Relaxed structures: Fm-3m Au(100) on Cmce Ba2PdF6(111)

9 cells of Au(100) on 1 of Ba2PdF6(111), with [011] along [01-1]; the film is strained by +4.5% and −3.9% in the plane and −0.1% along its normal. The learned potential PET-MAD placed the film on the substrate, for up to three pairs of terminations. DFT then relaxed up to 6 Å on each side of the interface, with the rest of the substrate held and the rest of the film rigid, and the same atoms of each slab alone.

The interface (54 Au, 20 Ba, 60 F and 10 Pd atoms), relaxed in r2SCAN+rVV10:
144
Lattice="8.6838 0 0 2.1714 8.7971 0 0 0 48" pbc="T T F"
F 8.632 0.268 6.739
Ba 7.522 2.333 7.443
F 8.726 4.763 7.84
Ba 10.239 7.178 8.364
F 6.553 0.356 8.602
F 3.127 2.819 9.313
F 5.94 3.011 9.367
F 8.845 2.376 9.572
Pd 4.42 4.26 9.673
Pd 8.856 4.381 9.829
F 2.953 5.584 9.917
F 5.712 5.677 10.014
F 8.801 6.306 10.351
F 2.209 8.419 10.589
F 6.431 8.581 10.919
Ba 6.432 1.026 11.129
Ba 2.157 1.203 11.126
F 9.119 4.031 11.701
F 4.345 2.242 12.208
Ba 2.17 6.363 12.432
Ba 6.5 6.436 12.364
F 4.3 7.887 12.793
F 4.349 4.925 12.919
F 8.7 7.828 12.87
F 1.394 1.853 13.574
F 7.295 1.855 13.568
Pd 4.345 3.215 13.917
Pd 8.686 3.215 13.917
F 1.394 4.574 14.267
F 7.295 4.575 14.26
F 4.348 1.511 14.919
F 2.197 7.351 14.947
F 6.492 7.339 14.992
Ba 2.173 0.03 15.347
Ba 6.515 0.03 15.347
F 4.348 4.231 15.612
F 8.682 1.126 16.43
Ba 2.173 5.327 16.696
Ba 6.515 5.327 16.696
F 8.683 3.846 17.123
F 4.321 6.804 17.096
F 8.709 6.815 17.05
F 2.952 0.784 17.775
F 5.735 0.782 17.782
Pd 4.344 2.143 18.125
Pd 8.685 2.143 18.125
F 2.952 3.504 18.468
F 5.735 3.502 18.474
F 8.689 0.44 19.127
F 2.149 6.268 19.199
F 6.538 6.279 19.154
Ba 4.344 7.756 19.554
Ba 8.686 7.756 19.554
F 8.689 3.16 19.82
F 4.34 0.055 20.638
Ba 2.172 4.256 20.903
Ba 6.514 4.256 20.903
F 4.34 2.775 21.33
F 4.367 5.744 21.258
F 8.662 5.732 21.303
F 3.564 8.508 21.989
F 9.465 8.509 21.983
Pd 4.343 1.071 22.332
Pd 8.685 1.071 22.332
F 1.392 2.431 22.682
F 7.293 2.432 22.676
F 6.485 8.147 23.29
F 6.457 5.143 23.418
F 2.213 5.315 23.359
Ba 8.581 6.672 23.74
F 4.369 2.067 24.023
Ba 4.408 6.733 23.962
F 7.095 0.353 24.719
Ba 2.286 3.285 24.979
Ba 6.477 3.049 25.121
F 4.429 4.582 25.348
F 8.615 4.539 25.433
F 2.74 0.213 25.748
F 10.313 6.766 25.804
F 6.832 6.788 26.072
Pd 10.501 8.697 26.172
F 8.715 1.85 26.324
Pd 6.606 8.647 26.744
F 4.297 1.746 27.282
F 2.123 4.01 27.434
Ba 8.932 5.692 27.722
F 2.817 8.202 27.804
F 8.153 8.264 27.92
Ba 1.831 1.633 28.203
F 8.528 3.319 28.848
Au 2.185 8.427 30.939
Au 7.971 8.552 30.912
Au 8.386 2.573 30.982
Au 5.508 2.663 30.987
Au 2.418 5.576 31.014
Au 5.32 5.595 31.008
Au 5.088 8.519 31.013
Au 2.703 2.694 31.136
Au 8.197 5.685 31.073
Au 1.286 1.173 32.986
Au 4.251 1.176 33.031
Au 7.116 1.184 32.98
Au 1.054 4.114 33.001
Au 6.878 4.107 33.001
Au 3.752 7.069 33.023
Au 6.646 7.079 33.02
Au 9.553 7.089 33.045
Au 4.011 4.171 33.071
Au 2.647 2.654 35.052
Au 5.555 2.663 35.075
Au 8.439 2.655 35.066
Au 2.412 5.585 35.069
Au 5.33 5.609 35.084
Au 8.21 5.585 35.062
Au 2.184 8.53 35.082
Au 5.069 8.54 35.069
Au 7.977 8.531 35.068
Au 1.334 1.195 37.098
Au 4.229 1.195 37.098
Au 7.124 1.195 37.098
Au 1.093 4.128 37.098
Au 3.988 4.128 37.098
Au 6.883 4.128 37.098
Au 3.747 7.06 37.098
Au 6.641 7.06 37.098
Au 9.536 7.06 37.098
Au 2.661 2.657 39.165
Au 5.555 2.657 39.165
Au 8.45 2.657 39.165
Au 2.42 5.59 39.165
Au 5.314 5.59 39.165
Au 8.209 5.59 39.165
Au 2.179 8.522 39.165
Au 5.073 8.522 39.165
Au 7.968 8.522 39.165
Au 1.334 1.192 41.203
Au 4.229 1.192 41.203
Au 7.123 1.192 41.203
Au 1.093 4.125 41.203
Au 3.988 4.125 41.203
Au 6.882 4.125 41.203
Au 3.747 7.057 41.203
Au 6.641 7.057 41.203
Au 9.536 7.057 41.203

The slab of Cmce Ba2PdF6(111) alone (20 Ba, 60 F and 10 Pd atoms), relaxed in r2SCAN+rVV10:
90
Lattice="8.6838 0 0 2.1714 8.7971 0 0 0 35.84" pbc="T T F"
F 8.632 0.268 6.601
Ba 7.522 2.333 7.304
F 8.726 4.763 7.702
Ba 10.239 7.178 8.225
F 6.553 0.356 8.464
F 3.127 2.819 9.175
F 5.94 3.011 9.228
F 8.845 2.376 9.434
Pd 4.42 4.26 9.535
Pd 8.856 4.381 9.69
F 2.953 5.584 9.779
F 5.712 5.677 9.876
F 8.801 6.306 10.212
F 2.209 8.419 10.451
F 6.431 8.581 10.781
Ba 6.432 1.026 10.991
Ba 2.157 1.203 10.988
F 9.119 4.031 11.563
F 4.345 2.242 12.07
Ba 6.5 6.436 12.226
Ba 2.17 6.363 12.294
F 8.7 7.828 12.732
F 4.3 7.887 12.654
F 4.349 4.925 12.78
F 1.394 1.853 13.436
F 7.295 1.855 13.429
Pd 4.345 3.215 13.779
Pd 8.686 3.215 13.779
F 1.394 4.574 14.128
F 7.295 4.575 14.122
F 4.348 1.511 14.781
F 2.197 7.351 14.808
F 6.492 7.339 14.853
Ba 2.173 0.03 15.208
Ba 6.515 0.03 15.208
F 4.348 4.231 15.474
F 8.682 1.126 16.292
Ba 2.173 5.327 16.557
Ba 6.515 5.327 16.557
F 8.709 6.815 16.912
F 8.683 3.846 16.984
F 4.321 6.804 16.957
F 2.952 0.784 17.637
F 5.735 0.782 17.643
Pd 4.344 2.143 17.986
Pd 8.685 2.143 17.986
F 2.952 3.504 18.33
F 5.735 3.502 18.336
F 8.689 0.44 18.988
F 6.538 6.279 19.016
F 2.149 6.268 19.061
Ba 4.344 7.756 19.416
Ba 8.686 7.756 19.416
F 8.689 3.16 19.681
F 4.34 0.055 20.499
Ba 2.172 4.256 20.765
Ba 6.514 4.256 20.765
F 4.367 5.744 21.12
F 4.34 2.775 21.192
F 8.662 5.732 21.165
F 9.465 8.509 21.845
F 3.564 8.508 21.851
Pd 4.343 1.071 22.194
Pd 8.685 1.071 22.194
F 1.392 2.431 22.544
F 7.293 2.432 22.537
F 6.488 8.131 23.109
F 6.464 5.152 23.243
F 2.164 5.254 23.289
Ba 8.604 6.717 23.613
Ba 4.376 6.672 23.76
F 4.304 2.064 23.895
F 7.1 0.442 24.655
Ba 6.438 3.111 24.877
Ba 2.195 3.171 25.011
F 2.37 0.15 25.177
F 4.356 4.522 25.27
F 8.533 4.63 25.31
F 6.621 6.909 25.715
F 10.274 6.985 25.82
Pd 8.157 0.109 26.272
Pd 5.986 8.636 26.503
F 8.314 2.074 26.595
F 3.193 1.572 27.269
F 1.781 4.148 27.397
Ba 8.586 5.951 27.538
F 7.369 8.295 27.869
F 2.53 8.604 28.012
Ba 1.123 2.192 28.712
F 8.308 4.088 29.205

The strained slab of Fm-3m Au(100) alone (54 Au atoms), relaxed in r2SCAN+rVV10:
54
Lattice="8.6838 0 0 2.1714 8.7971 0 0 0 24" pbc="T T F"
Au 2.651 2.632 6.951
Au 5.545 2.632 6.951
Au 8.44 2.632 6.951
Au 2.409 5.564 6.951
Au 5.304 5.564 6.951
Au 8.199 5.564 6.951
Au 2.168 8.497 6.951
Au 5.063 8.497 6.951
Au 7.958 8.497 6.951
Au 1.323 1.166 8.953
Au 4.218 1.166 8.953
Au 7.113 1.166 8.953
Au 1.082 4.098 8.953
Au 3.977 4.098 8.953
Au 6.872 4.098 8.953
Au 3.736 7.031 8.953
Au 6.63 7.031 8.953
Au 9.525 7.031 8.953
Au 2.65 2.633 11.003
Au 5.544 2.633 11.003
Au 8.439 2.633 11.003
Au 2.409 5.565 11.003
Au 5.303 5.565 11.003
Au 8.198 5.565 11.003
Au 2.167 8.497 11.003
Au 5.062 8.497 11.003
Au 7.957 8.497 11.003
Au 1.323 1.166 13.029
Au 4.218 1.166 13.029
Au 7.112 1.166 13.029
Au 1.082 4.098 13.029
Au 3.977 4.098 13.029
Au 6.871 4.098 13.029
Au 3.736 7.031 13.029
Au 6.63 7.031 13.029
Au 9.525 7.031 13.029
Au 2.649 2.628 15.095
Au 5.544 2.628 15.095
Au 8.438 2.628 15.095
Au 2.408 5.56 15.095
Au 5.303 5.56 15.095
Au 8.197 5.56 15.095
Au 2.167 8.493 15.095
Au 5.062 8.493 15.095
Au 7.956 8.493 15.095
Au 1.323 1.163 17.133
Au 4.217 1.163 17.133
Au 7.112 1.163 17.133
Au 1.081 4.095 17.133
Au 3.976 4.095 17.133
Au 6.871 4.095 17.133
Au 3.735 7.028 17.133
Au 6.63 7.028 17.133
Au 9.524 7.028 17.133
